Relaxed surfaces of CuSbSe (Pnma)

Miller indices refer to the conventional cell with roughly a = 12.4 Å, b = 4.0 Å, c = 6.0 Å. A slab's termination, or an adsorbate's site, needn't be the most stable one. Unless it was free, the lattice is the bulk crystal's, which may come from another functional.

A (011) slab (16 Cu, 16 Sb and 16 Se atoms), relaxed in r2SCAN+rVV10:
48
Lattice="7.1233 0 0 0 12.2613 0 0 0 25.6061" pbc="T T F"
Sb 5.019 6.391 7.043
Sb 1.458 12.001 7.043
Se 1.255 8.33 7.503
Se 4.816 10.062 7.503
Cu 4.566 2.172 7.904
Cu 1.004 3.959 7.904
Sb 5.94 0.071 7.989
Sb 2.378 6.06 7.989
Se 2.266 2.02 8.128
Se 5.828 4.111 8.128
Cu 6.144 8.265 8.376
Cu 2.582 10.126 8.376
Cu 2.087 2.203 10.508
Cu 5.648 3.928 10.508
Sb 2.627 6.36 10.814
Se 6.073 8.298 10.793
Se 2.511 10.094 10.793
Sb 6.188 12.032 10.814
Sb 3.416 0.205 11.403
Sb 6.978 5.926 11.403
Se 7.004 2.182 11.453
Se 3.442 3.948 11.453
Cu 3.886 8.371 11.759
Cu 0.324 10.021 11.759
Cu 6.901 2.241 13.847
Cu 3.339 3.89 13.847
Sb 0.247 6.335 14.204
Se 3.783 8.313 14.154
Se 0.221 10.079 14.154
Sb 3.808 12.057 14.204
Sb 1.037 0.23 14.792
Se 4.714 2.167 14.813
Se 1.152 3.963 14.813
Sb 4.598 5.901 14.792
Cu 1.576 8.333 15.098
Cu 5.138 10.059 15.098
Cu 4.643 2.135 17.23
Cu 1.081 3.996 17.23
Se 1.397 8.15 17.478
Se 4.958 10.241 17.478
Sb 4.847 6.201 17.617
Sb 1.285 12.191 17.617
Cu 6.22 8.302 17.702
Cu 2.659 10.089 17.702
Se 2.408 2.2 18.103
Se 5.97 3.931 18.103
Sb 5.767 0.261 18.564
Sb 2.205 5.87 18.564
